Relaxed point defects in GaIn4Na5Mg10Te20 (P21)

Each is one defect in a periodic cell, named by the atoms that it adds and removes. Nearby atoms may have rearranged, and its site needn't be the most stable one. Unless it was free, the lattice is the bulk crystal's, which may come from another functional.

Na in place of one Mg atom (Ga8In32Mg79Na41Te160, charge -1), relaxed in r2SCAN+rVV10:
320
Lattice="2.6814 15.0461 -18.208 -2.6814 15.0461 18.208 20.5352 15.0461 -0.0066" pbc="T T T"
Te 16.049 25.376 -16.989
Te 21.708 29.131 -15.767
Mg 3.807 15.034 -15.734
Te 3.648 17.826 -15.71
Mg 9.091 18.787 -15.16
Te 8.885 21.59 -15.069
Na 11.736 22.538 -14.855
Na 17.12 26.301 -14.319
Te 19.953 25.362 -13.973
Mg 19.832 30.096 -13.929
Te 5.007 14.071 -13.412
Te 7.319 17.624 -13.357
Mg 4.761 18.765 -13.333
Ga 7.38 22.551 -13.149
In 12.83 26.349 -12.352
In 12.831 18.826 -12.349
Te 12.894 21.626 -12.231
Mg 15.509 22.582 -12.144
Mg 15.507 30.106 -12.147
Te 15.415 25.37 -12.014
Mg 20.908 26.346 -11.55
Te 20.761 29.13 -11.502
Mg 20.914 33.857 -11.543
Te 3.037 10.516 -11.238
Na 3.104 15.011 -11.229
Te 3.054 18.069 -11.225
Te 8.543 14.187 -11.025
Na 8.393 18.775 -10.774
Te 8.359 21.834 -10.805
Mg 11.046 22.576 -10.364
Te 11.235 17.845 -10.295
Te 11.237 25.366 -10.291
Te 16.555 21.606 -9.761
Te 16.55 29.128 -9.767
Te 19.091 25.39 -9.648
Mg 16.469 26.346 -9.623
Te 19.091 32.908 -9.647
In 19.139 22.599 -9.462
In 19.139 30.114 -9.463
In 3.986 11.34 -8.721
Na 6.822 14.979 -8.716
In 4.114 18.874 -8.737
Te 4.08 21.678 -8.603
Mg 6.729 22.542 -8.593
Te 3.986 14.075 -8.539
Te 6.676 17.961 -8.479
Te 6.66 25.347 -8.477
Te 11.991 21.6 -7.93
Mg 12.19 26.352 -7.866
Te 12.004 29.138 -7.941
Mg 12.152 18.805 -7.844
Na 14.822 22.546 -7.491
Na 14.834 30.075 -7.488
Te 14.859 18.077 -7.416
Te 14.873 25.588 -7.419
Te 14.869 33.114 -7.416
Te 20.156 21.797 -6.977
Na 20.135 26.313 -6.98
Te 20.108 29.347 -6.952
Na 20.153 33.831 -6.983
Te 20.169 36.875 -6.974
Mg 2.316 7.502 -6.662
Te 2.413 10.269 -6.685
Mg 2.262 15.053 -6.666
Te 2.451 17.848 -6.731
Mg 2.322 22.605 -6.67
Te 2.448 25.389 -6.719
Te 7.802 21.653 -6.177
Te 7.813 29.117 -6.228
Te 7.822 14.055 -6.053
Mg 7.709 18.855 -6.116
Mg 7.704 26.329 -6.096
Mg 7.705 11.322 -6.048
Te 10.315 17.84 -5.997
Te 10.334 25.404 -6.018
In 10.368 15.027 -5.852
In 10.395 22.608 -5.885
In 10.392 30.11 -5.89
Ga 15.84 18.797 -5.072
Ga 15.838 26.307 -5.066
Ga 15.838 33.848 -5.068
Te 15.908 21.429 -4.906
Mg 18.467 22.557 -4.871
Te 15.887 28.939 -4.904
Te 15.901 36.478 -4.908
Mg 18.466 37.603 -4.871
Te 18.261 17.835 -4.816
Te 18.261 25.358 -4.814
Mg 18.433 30.09 -4.848
Te 18.259 32.893 -4.814
Mg 3.364 11.289 -4.291
Mg 3.369 18.803 -4.303
Mg 3.381 26.339 -4.286
Te 3.255 6.536 -4.231
Te 3.244 14.075 -4.241
Te 3.25 21.598 -4.248
Na 6.09 30.064 -3.952
Na 6.096 7.485 -3.908
Te 6.035 10.502 -3.918
Na 6.082 15.057 -3.878
Te 6.061 18.09 -3.942
Na 6.088 22.538 -3.882
Te 6.058 25.572 -3.941
Na 11.453 11.282 -3.408
Te 11.492 14.31 -3.368
Na 11.467 18.778 -3.4
Te 11.428 21.819 -3.393
Na 11.471 26.303 -3.393
Te 11.426 29.339 -3.396
Na 11.466 33.827 -3.398
Te 14.333 17.841 -3.159
Te 14.324 25.345 -3.158
Te 14.322 32.88 -3.163
Mg 14.119 22.545 -3.069
Mg 14.114 30.079 -3.073
Mg 14.16 15.036 -3.048
Mg 19.419 18.807 -2.467
Te 19.566 21.594 -2.505
Mg 19.422 26.33 -2.464
Te 19.554 29.117 -2.494
Mg 19.429 33.855 -2.464
Te 19.563 36.644 -2.502
Mg 19.422 41.367 -2.465
Te 1.51 10.329 -2.42
Te 1.514 17.846 -2.434
Te 1.515 25.373 -2.439
In 1.619 7.539 -2.215
In 1.614 15.052 -2.218
In 1.62 22.582 -2.221
In 7.079 11.298 -1.448
In 7.092 18.818 -1.445
In 7.093 26.34 -1.449
In 7.099 33.873 -1.448
Mg 9.802 15.035 -1.259
Te 7.173 29.137 -1.312
Te 7.169 6.572 -1.235
Te 9.674 10.319 -1.167
Te 7.168 14.088 -1.213
Te 9.678 17.825 -1.164
Te 7.169 21.611 -1.218
Mg 9.79 22.571 -1.239
Te 9.682 25.357 -1.161
Mg 9.79 30.097 -1.243
Te 9.685 32.882 -1.163
Mg 15.186 18.806 -0.68
Mg 15.179 26.326 -0.682
Mg 15.181 33.853 -0.685
Te 15.077 14.071 -0.602
Te 15.045 21.596 -0.624
Te 15.038 29.117 -0.632
Te 15.039 36.643 -0.63
Te 17.855 18.04 -0.27
Te 17.847 25.558 -0.273
Te 17.849 33.085 -0.273
Te 17.852 40.603 -0.273
Na 17.906 15.008 -0.187
Na 17.873 22.524 -0.195
Na 17.865 30.051 -0.19
Na 17.867 37.572 -0.194
Na 2.64 3.732 0.186
Na 2.671 11.245 0.197
Na 2.669 18.77 0.185
Na 2.649 26.304 0.192
Te 2.665 29.334 0.242
Te 2.68 6.761 0.265
Te 2.675 14.279 0.266
Te 2.675 21.804 0.263
Te 5.495 10.31 0.622
Te 5.495 17.832 0.617
Te 5.486 25.353 0.599
Mg 5.339 30.11 0.554
Te 5.482 32.897 0.589
Mg 5.35 7.525 0.665
Mg 5.345 15.044 0.671
Mg 5.347 22.566 0.667
Te 10.848 14.074 1.136
Te 10.851 21.59 1.136
Te 10.841 29.12 1.138
Te 10.85 36.64 1.13
Mg 10.74 11.289 1.207
Te 13.369 17.849 1.217
Mg 10.742 18.802 1.205
Te 13.364 25.373 1.218
Mg 10.737 26.331 1.219
Te 13.37 32.896 1.217
Mg 10.744 33.853 1.214
In 13.434 15.054 1.422
In 13.435 22.578 1.426
In 13.431 30.102 1.418
In 13.435 37.628 1.424
In 18.914 18.813 2.217
In 18.906 26.335 2.209
In 18.908 33.868 2.208
In 18.908 41.387 2.211
Te 19.021 21.606 2.433
Te 19.025 29.127 2.429
Te 19.017 36.658 2.432
Mg 1.114 7.514 2.464
Te 0.961 10.304 2.493
Mg 1.112 15.048 2.455
Te 0.964 17.837 2.489
Mg 1.109 22.574 2.459
Te 0.963 25.36 2.502
Mg 6.411 26.315 3.046
Te 6.212 29.099 2.973
Mg 6.409 11.266 3.062
Te 6.198 14.065 3.15
Mg 6.408 18.787 3.06
Te 6.197 21.584 3.146
Te 9.108 10.529 3.366
Na 9.047 15.02 3.353
Te 9.106 18.054 3.365
Na 9.047 22.529 3.355
Te 9.106 25.566 3.371
Na 9.027 30.056 3.366
Te 9.111 33.097 3.365
Te 14.47 14.292 3.916
Na 14.439 18.767 3.887
Te 14.47 21.807 3.917
Na 14.423 26.285 3.894
Te 14.492 29.324 3.898
Na 14.44 33.818 3.888
Te 14.472 36.856 3.914
Te 17.276 17.836 4.24
Te 17.27 25.355 4.234
Te 17.278 32.882 4.234
Mg 17.15 22.567 4.274
Mg 17.161 30.097 4.267
Mg 17.15 37.625 4.275
Te 2.284 6.53 4.8
Te 2.271 14.069 4.803
Te 2.275 21.588 4.8
Te 4.624 10.141 4.897
Mg 2.065 11.269 4.856
Te 4.627 17.661 4.904
Mg 2.065 18.792 4.858
Te 4.625 25.187 4.89
Mg 2.06 26.33 4.879
Ga 4.796 30.024 4.971
Ga 4.693 15.028 5.062
Ga 4.694 22.562 5.057
In 10.146 18.829 5.856
In 10.148 26.357 5.855
Te 10.281 29.147 5.941
Te 10.208 14.101 5.976
Te 10.208 21.624 5.98
Mg 12.828 22.579 6.069
Mg 12.875 30.108 6.056
Te 12.73 17.847 6.196
Te 12.731 25.361 6.199
Te 12.741 32.896 6.193
Te 18.069 21.6 6.705
Mg 18.204 26.342 6.659
Te 18.072 29.127 6.703
Mg 18.204 33.867 6.661
Te 18.07 36.649 6.706
Na 0.382 7.512 6.928
Te 0.358 10.55 6.96
Na 0.385 15.021 6.952
Te 0.356 18.06 6.962
Na 0.387 22.538 6.953
Te 5.675 14.304 7.405
Te 5.664 21.853 7.414
Na 5.727 11.262 7.476
Na 5.711 18.813 7.478
Na 5.695 26.256 7.517
Mg 8.362 15.061 7.836
Mg 8.362 22.586 7.842
Mg 8.413 30.096 7.783
Te 8.537 17.847 7.907
Te 8.561 25.366 7.916
Te 13.871 21.605 8.456
Te 13.877 29.129 8.457
Mg 13.79 18.818 8.587
Te 16.403 25.388 8.564
Mg 13.779 26.341 8.585
Te 16.403 32.91 8.564
Mg 13.779 33.866 8.589
In 16.458 22.594 8.745
In 16.46 30.118 8.743
In 1.395 18.836 9.447
In 1.401 11.304 9.451
Te 1.447 14.1 9.617
Mg 4.067 15.051 9.601
Te 1.442 21.625 9.625
Mg 4.057 22.624 9.619
Te 3.977 17.835 9.735
Te 3.91 25.393 9.789
Mg 9.499 18.813 10.34
Te 9.315 21.595 10.268
Mg 9.488 26.369 10.345
Te 9.3 29.142 10.266
Na 12.132 22.567 10.718
Na 12.122 30.078 10.717
Te 12.179 25.603 10.791
Na 17.449 26.31 11.229
Te 17.5 29.349 11.226
Na 17.46 33.814 11.23
Mg -0.347 15.057 11.527
Te -0.222 17.841 11.483
Te 5.13 21.606 11.989
Mg 5.021 18.825 12.114
Te 7.639 17.86 12.19
Te 7.639 25.374 12.184
In 7.717 22.585 12.323
Ga 13.155 26.319 13.138
Te 13.231 28.95 13.293
Mg 15.787 30.08 13.326
Te 15.577 25.357 13.393
Mg 0.698 18.801 13.922
Te 0.569 14.077 13.959
Te 3.383 18.053 14.267
Te 8.748 21.812 14.819
Te 11.634 25.359 15.045
Mg 11.435 22.559 15.136
Te 16.876 29.11 15.692
Te -1.175 17.847 15.762
In -1.077 15.058 15.976
Mg 7.109 22.582 16.966
Mg 12.502 26.327 17.523
